Relaxed crystal structures

LaSn3Si3 (P4/nmm), relaxed in r2SCAN:
{"group": "P4/nmm", "origin": 2, "cell": {"a": 4.497, "c": 16.276}, "sites": [["La", "2c", 0.25, 0.25, 0.1501], ["Sn", "2c", 0.25, 0.25, 0.5239], ["Sn", "4f", 0.75, 0.25, 0.3249], ["Si", "2a", 0.75, 0.25, 0], ["Si", "2c", 0.25, 0.25, 0.7966], ["Si", "2c", 0.25, 0.25, 0.941]]}

LaSn3Si3 (P-3), relaxed in r2SCAN:
{"group": "P-3", "cell": {"a": 6.707, "c": 43.883}, "sites": [["Si", "6g", 0.6676, 0.0001, 0.0088], ["Si", "6g", 0.6681, 0.0001, 0.0626], ["Si", "2c", 0, 0, 0.0817], ["Si", "2d", "1/3", "2/3", 0.0794], ["Si", "2d", "2/3", "1/3", 0.0796], ["Si", "2c", 0, 0, 0.1367], ["Si", "2d", "1/3", "2/3", 0.1326], ["Si", "2d", "2/3", "1/3", 0.1328], ["Si", "6g", 0.3441, -0.0016, 0.1522], ["La", "2c", 0, 0, 0.2128], ["Sn", "6g", 0.5048, 0.0256, 0.2095], ["La", "2d", "1/3", "2/3", 0.2709], ["Sn", "6g", 0.8366, 0.6726, 0.2783], ["La", "2d", "2/3", "1/3", 0.342], ["Sn", "6g", 0.1679, 0.336, 0.3382], ["La", "2c", 0, 0, 0.4021], ["Sn", "6g", 0.5032, 0.0047, 0.4057], ["La", "2d", "1/3", "2/3", 0.4694], ["Sn", "6g", 0.8313, 0.6622, 0.4665]]}

LaSn3Si3 (Cmc21), relaxed in r2SCAN:
{"group": "Cmc2_1", "cell": {"a": 5.206, "b": 10.711, "c": 12.176}, "sites": [["La", "4a", 0, 0.2793, 0.25], ["Si", "4a", 0, 0.2636, 0.5247], ["Sn", "4a", 0, 0.7418, 0.4687], ["Si", "4a", 0, 0.4429, 0.6365], ["Si", "4a", 0, 0.5568, 0.3298], ["Sn", "4a", 0, 0.0304, 0.6082], ["Sn", "4a", 0, 0.9831, 0.3612]]}

LaSn3Si3 (Pmma), relaxed in r2SCAN:
{"group": "Pmma", "cell": {"a": 3.855, "b": 3.91, "c": 23.422}, "sites": [["Si", "2e", 0.25, 0, 0.0277], ["La", "2f", 0.75, 0.5, 0.0869], ["Si", "2f", 0.25, 0.5, 0.1946], ["Si", "2e", 0.75, 0, 0.1955], ["Sn", "2e", 0.25, 0, 0.2814], ["Sn", "2f", 0.25, 0.5, 0.3882], ["Sn", "2e", 0.75, 0, 0.4494]]}

LaSn3Si3 (P-1), relaxed in r2SCAN:
{"group": "P-1", "cell": {"a": 6.717, "b": 6.718, "c": 43.764, "alpha": 91.46, "beta": 87.07, "gamma": 120}, "sites": [["Si", "2i", 0.6642, 0.0001, 0.0086], ["Si", "2i", 0.9967, 0.6663, 0.009], ["Si", "2i", 0.3303, 0.3337, 0.0089], ["Si", "2i", 0.6461, 0, 0.0625], ["Si", "2i", 0.9788, 0.6663, 0.0631], ["Si", "2i", 0.3123, 0.3334, 0.063], ["Si", "2i", 0.9718, 0.0001, 0.0805], ["Si", "2i", 0.3083, 0.6682, 0.0805], ["Si", "2i", 0.6395, 0.3313, 0.0805], ["Si", "2i", 0.9549, 0.0008, 0.1346], ["Si", "2i", 0.2897, 0.6669, 0.1346], ["Si", "2i", 0.6208, 0.3318, 0.1346], ["Si", "2i", 0.279, -0.0012, 0.1528], ["Si", "2i", 0.9515, 0.3366, 0.1528], ["Si", "2i", 0.6168, 0.6641, 0.1528], ["La", "2i", 0.5955, 0, 0.2128], ["Sn", "2i", 0.1227, 0.0273, 0.2114], ["Sn", "2i", 0.569, 0.4994, 0.2114], ["Sn", "2i", 0.097, 0.4733, 0.2114], ["La", "2i", 0.9093, 0.6672, 0.2731], ["Sn", "2i", 0.4113, 0.675, 0.278], ["Sn", "2i", 0.8993, 0.1628, 0.2779], ["Sn", "2i", 0.4119, 0.1633, 0.2779], ["La", "2i", 0.2196, 0.3336, 0.3413], ["Sn", "2i", 0.7218, 0.337, 0.3388], ["Sn", "2i", 0.2168, 0.8314, 0.3389], ["Sn", "2i", 0.7225, 0.832, 0.3389], ["La", "2i", 0.5325, 0.0001, 0.4026], ["Sn", "2i", 0.0334, 0.0057, 0.4053], ["Sn", "2i", 0.5261, 0.4963, 0.4053], ["Sn", "2i", 0.0355, 0.4985, 0.4053], ["La", "2i", 0.8439, 0.6668, 0.4687], ["Sn", "2i", 0.3414, 0.6612, 0.467], ["Sn", "2i", 0.8499, 0.1691, 0.467], ["Sn", "2i", 0.3421, 0.1697, 0.467]]}

LaSn3Si3 (P3), relaxed in r2SCAN:
{"group": "P3", "cell": {"a": 6.715, "c": 48.531}, "sites": [["Si", "3d", 0.6653, 0.001, 0.008], ["Si", "3d", 0.6636, 0.0006, 0.0566], ["Si", "1a", 0, 0, 0.0703], ["Si", "1b", "1/3", "2/3", 0.0735], ["Si", "1c", "2/3", "1/3", 0.0738], ["Si", "1a", 0, 0, 0.1179], ["Si", "1b", "1/3", "2/3", 0.1228], ["Si", "1c", "2/3", "1/3", 0.1231], ["Si", "3d", 0.3227, -0.0005, 0.1372], ["Si", "3d", 0.2092, -0.0025, 0.1831], ["La", "1a", 0, 0, 0.2388], ["Sn", "3d", 0.4937, 0.0258, 0.2293], ["La", "1b", "1/3", "2/3", 0.2886], ["Sn", "3d", 0.8214, 0.6473, 0.2918], ["La", "1c", "2/3", "1/3", 0.3506], ["Sn", "3d", 0.1674, 0.3352, 0.3474], ["La", "1a", 0, 0, 0.4054], ["Sn", "3d", 0.4982, -0.0053, 0.4061], ["La", "1b", "1/3", "2/3", 0.4635], ["Sn", "3d", 0.8333, 0.6657, 0.4636], ["La", "1c", "2/3", "1/3", 0.5213], ["Sn", "3d", 0.1659, 0.3317, 0.5208], ["La", "1a", 0, 0, 0.5785], ["Sn", "3d", 0.5024, 0.0054, 0.5791], ["La", "1b", "1/3", "2/3", 0.6366], ["Sn", "3d", 0.8307, 0.6625, 0.6355], ["La", "1c", "2/3", "1/3", 0.6927], ["Sn", "3d", 0.1656, 0.3321, 0.6948], ["La", "1a", 0, 0, 0.7549], ["Sn", "3d", 0.4979, 0.9949, 0.7497], ["La", "1b", "1/3", "2/3", 0.8085], ["Sn", "3d", 0.8277, 0.6415, 0.8107], ["Si", "3d", 0.9895, 0.6676, 0.8624], ["Si", "1a", 0, 0, 0.88], ["Si", "1b", "1/3", "2/3", 0.8766], ["Si", "1c", "2/3", "1/3", 0.88], ["Si", "1a", 0, 0, 0.928], ["Si", "1b", "1/3", "2/3", 0.9263], ["Si", "1c", "2/3", "1/3", 0.9282], ["Si", "3d", 0.3326, -0.0017, 0.9434], ["Si", "3d", 0.3321, -0.0018, 0.992]]}

LaSn3Si3 (P-3), relaxed in r2SCAN:
{"group": "P-3", "cell": {"a": 6.694, "c": 17.601}, "sites": [["Si", "2c", 0, 0, 0.0702], ["Si", "2d", "1/3", "2/3", 0.0653], ["Si", "2d", "2/3", "1/3", 0.0669], ["Si", "6g", 0.3397, -0.0023, 0.1129], ["La", "2c", 0, 0, 0.2623], ["Sn", "6g", 0.5041, 0.025, 0.2563], ["La", "2d", "1/3", "2/3", 0.4094], ["Sn", "6g", 0.8355, 0.6699, 0.426]]}

LaSn3Si3 (R-3), relaxed in r2SCAN:
{"group": "R-3", "cell": {"a": 6.675, "c": 53.209}, "sites": [["La", "6c", 0, 0, 0.0784], ["La", "6c", 0, 0, 0.3014], ["Sn", "18f", -0.0006, 0.4982, 0.3093], ["Sn", "18f", 0.0244, 0.5045, 0.0824], ["Si", "6c", 0, 0, 0.1411], ["Si", "6c", 0, 0, 0.1859], ["Si", "6c", 0, 0, 0.4782], ["Si", "18f", 0.005, 0.656, 0.8705]]}

LaSn3Si3 (R-3), relaxed in r2SCAN:
{"group": "R-3", "cell": {"a": 6.715, "c": 131.301}, "sites": [["Si", "18f", 0.6649, -0.0028, 0.0029], ["Si", "18f", 0.6649, -0.0023, 0.0209], ["Si", "6c", 0, 0, 0.3607], ["Si", "6c", 0, 0, 0.6931], ["Si", "6c", 0, 0, 0.0266], ["Si", "6c", 0, 0, 0.379], ["Si", "6c", 0, 0, 0.7109], ["Si", "6c", 0, 0, 0.0444], ["Si", "18f", 0.6771, 0.665, 0.0508], ["La", "6c", 0, 0, 0.4044], ["Sn", "18f", 0.8386, 0.6928, 0.07], ["La", "6c", 0, 0, 0.7573], ["Sn", "18f", 0.1694, 0.3392, 0.0928], ["La", "6c", 0, 0, 0.1139], ["Sn", "18f", 0.4997, -0.0013, 0.1129], ["La", "6c", 0, 0, 0.4676], ["Sn", "18f", 0.8368, 0.6719, 0.1352], ["La", "6c", 0, 0, 0.823], ["Sn", "18f", 0.1649, 0.3294, 0.1556]]}
